Relaxed crystal structures

GeSi3O8 (C2), relaxed in r2SCAN:
{"group": "C2", "cell": {"a": 7.054, "b": 7.046, "c": 6.923, "beta": 89.78}, "sites": [["Ge", "2a", 0, 0.19, 0], ["Si", "2b", 0, 0.8077, 0.5], ["Si", "4c", 0.309, -0.0017, 0.7472], ["O", "4c", 0.192, 0.046, 0.9433], ["O", "4c", 0.0495, 0.3236, 0.204], ["O", "4c", 0.8286, 0.9414, 0.4291], ["O", "4c", 0.4331, 0.179, 0.6805]]}

PtSn3O8 (P2/m), relaxed in r2SCAN:
{"group": "P2/m", "cell": {"a": 9.397, "b": 3.198, "c": 4.709, "beta": 90.23}, "sites": [["Pt", "1a", 0, 0, 0], ["Sn", "1d", 0.5, 0, 0], ["Sn", "2n", 0.2449, 0.5, 0.4987], ["O", "2m", 0.1474, 0, 0.3062], ["O", "2m", 0.6577, 0, 0.3051], ["O", "2n", 0.0937, 0.5, 0.818], ["O", "2n", 0.597, 0.5, 0.803]]}

Th3GeO4 (P4/mmm), relaxed in PBEsol:
{"group": "P4/mmm", "cell": {"a": 3.889, "c": 9.054}, "sites": [["Ge", "1a", 0, 0, 0], ["Th", "2h", 0.5, 0.5, 0.1972], ["Th", "1b", 0, 0, 0.5], ["O", "4i", 0, 0.5, 0.3465]]}

Th3GeO4 (P4/mmm), relaxed in r2SCAN:
{"group": "P4/mmm", "cell": {"a": 3.926, "c": 9.126}, "sites": [["Ge", "1a", 0, 0, 0], ["Th", "2h", 0.5, 0.5, 0.1975], ["Th", "1b", 0, 0, 0.5], ["O", "4i", 0, 0.5, 0.3468]]}

Th3SnO4 (P4/mmm), relaxed in PBEsol:
{"group": "P4/mmm", "cell": {"a": 3.94, "c": 9.244}, "sites": [["Sn", "1a", 0, 0, 0], ["Th", "2h", 0.5, 0.5, 0.2072], ["Th", "1b", 0, 0, 0.5], ["O", "4i", 0, 0.5, 0.3511]]}

Th4SnO6 (I4/mmm), relaxed in r2SCAN:
{"group": "I4/mmm", "cell": {"a": 3.975, "c": 24.238}, "sites": [["Sn", "2a", 0, 0, 0], ["Th", "4e", 0, 0, 0.4203], ["Th", "4e", 0, 0, 0.1923], ["O", "8g", 0, 0.5, 0.1351], ["O", "4d", 0, 0.5, 0.25]]}

Th3GeO4 (R-3m), relaxed in r2SCAN:
{"group": "R-3m", "cell": {"a": 4.034, "c": 30.52}, "sites": [["Ge", "3a", 0, 0, 0], ["Th", "3b", 0, 0, 0.5], ["Th", "6c", 0, 0, 0.2711], ["O", "6c", 0, 0, 0.4213], ["O", "6c", 0, 0, 0.1924]]}

PdSn5O12 (P2/m), relaxed in r2SCAN:
{"group": "P2/m", "cell": {"a": 14.123, "b": 3.19, "c": 4.73, "beta": 90.2}, "sites": [["Pd", "1a", 0, 0, 0], ["Sn", "2n", 0.1609, 0.5, 0.4966], ["Sn", "2m", 0.3304, 0, -0.0016], ["Sn", "1h", 0.5, 0.5, 0.5], ["O", "2m", 0.0951, 0, 0.3092], ["O", "2m", 0.2268, 0, 0.6901], ["O", "2m", 0.4348, 0, 0.303], ["O", "2n", 0.0641, 0.5, 0.8255], ["O", "2n", 0.2652, 0.5, 0.193], ["O", "2n", 0.3956, 0.5, 0.8026]]}

Ba11SnO12 (Cm), relaxed in PBEsol:
{"group": "Cm", "cell": {"a": 7.709, "b": 7.772, "c": 16.367, "beta": 89.99}, "sites": [["Sn", "2a", 0.0002, 0, 0.0143], ["Ba", "2a", 0.4951, 0, 0.0007], ["O", "4b", 0.176, 0.1973, 0.0019], ["Ba", "4b", 0.2535, 0.2513, 0.1619], ["O", "2a", 0.0136, 0, 0.1511], ["O", "2a", 0.5025, 0, 0.1623], ["Ba", "2a", 0.0012, 0, 0.3307], ["Ba", "2a", 0.5001, 0, 0.3323], ["O", "4b", 0.2463, 0.2502, 0.324], ["Ba", "4b", 0.2503, 0.2503, 0.501], ["O", "2a", 0.0026, 0, 0.4869], ["O", "2a", 0.4999, 0, 0.4981], ["Ba", "2a", 0, 0, 0.6672], ["Ba", "2a", 0.499, 0, 0.6709], ["O", "4b", 0.2478, 0.2518, 0.6637], ["Ba", "4b", 0.2499, 0.2496, 0.8402], ["O", "2a", 0.0151, 0, 0.8181], ["O", "2a", 0.5025, 0, 0.8376]]}

Ba9SnO10 (P21), relaxed in PBEsol:
{"group": "P2_1", "cell": {"a": 5.476, "b": 5.525, "c": 27.061, "beta": 89.92}, "sites": [["Sn", "2a", 0.0017, -0.0073, 0.0614], ["Ba", "2a", 0.4898, 0.4904, 0.0449], ["O", "2a", 0.3739, 1.0061, 0.0506], ["O", "2a", 0.9349, 0.3528, 0.0593], ["Ba", "2a", 0.0016, 0.502, 0.1463], ["Ba", "2a", 0.5114, 0.0038, 0.1444], ["O", "2a", 0.0271, -0.0001, 0.1452], ["O", "2a", 0.4961, 0.5153, 0.1463], ["Ba", "2a", 0.0038, 0, 0.247], ["Ba", "2a", 0.5002, 0.5007, 0.2466], ["O", "2a", -0.0072, 0.4875, 0.2486], ["O", "2a", 0.5019, 0.0006, 0.2461], ["Ba", "2a", 0.0006, 0.4995, 0.3482], ["Ba", "2a", 0.502, 0.0004, 0.3479], ["O", "2a", 0.0044, -0.0024, 0.3467], ["O", "2a", 0.4995, 0.5025, 0.3487], ["Ba", "2a", 0.0007, -0.0006, 0.4493], ["Ba", "2a", 0.5, 0.5, 0.4494], ["O", "2a", -0.0014, 0.4971, 0.4504], ["O", "2a", 0.5011, 0.0004, 0.4488]]}

GeMoO4 (C2/m), relaxed in PBEsol:
{"group": "C2/m", "cell": {"a": 9.253, "b": 5.666, "c": 4.646, "beta": 91.65}, "sites": [["Mo", "4g", 0, 0.2156, 0], ["Ge", "4i", 0.2653, 0, 0.4876], ["O", "8j", 0.1516, 0.2413, 0.3082], ["O", "4i", 0.1219, 0, 0.7782], ["O", "4i", 0.4036, 0, 0.2028]]}

PdSn4O10 (Pmn21), relaxed in r2SCAN:
{"group": "Pmn2_1", "cell": {"a": 3.184, "b": 23.453, "c": 4.725}, "sites": [["Pd", "2a", 0, 0.0448, 0], ["Sn", "2a", 0, 0.858, -0.0026], ["Sn", "2a", 0, 0.2442, -0.0029], ["Sn", "2a", 0, 0.6535, -0.0028], ["Sn", "2a", 0, 0.4488, -0.0029], ["O", "2a", 0, 0.9988, 0.6453], ["O", "2a", 0, 0.1007, 0.3179], ["O", "2a", 0, 0.9131, 0.3426], ["O", "2a", 0, 0.7954, 0.6916], ["O", "2a", 0, 0.1823, 0.6873], ["O", "2a", 0, 0.3071, 0.3011], ["O", "2a", 0, 0.7163, 0.3016], ["O", "2a", 0, 0.5905, 0.6935], ["O", "2a", 0, 0.3859, 0.6934], ["O", "2a", 0, 0.5118, 0.3007]]}

PbSn3O8 (P2/m), relaxed in r2SCAN:
{"group": "P2/m", "cell": {"a": 9.66, "b": 3.243, "c": 4.814, "beta": 89.89}, "sites": [["Pb", "1a", 0, 0, 0], ["Sn", "1d", 0.5, 0, 0], ["Sn", "2n", 0.2572, 0.5, 0.4999], ["O", "2m", 0.1623, 0, 0.3133], ["O", "2m", 0.6487, 0, 0.3054], ["O", "2n", 0.1032, 0.5, 0.7962], ["O", "2n", 0.5944, 0.5, 0.8071]]}
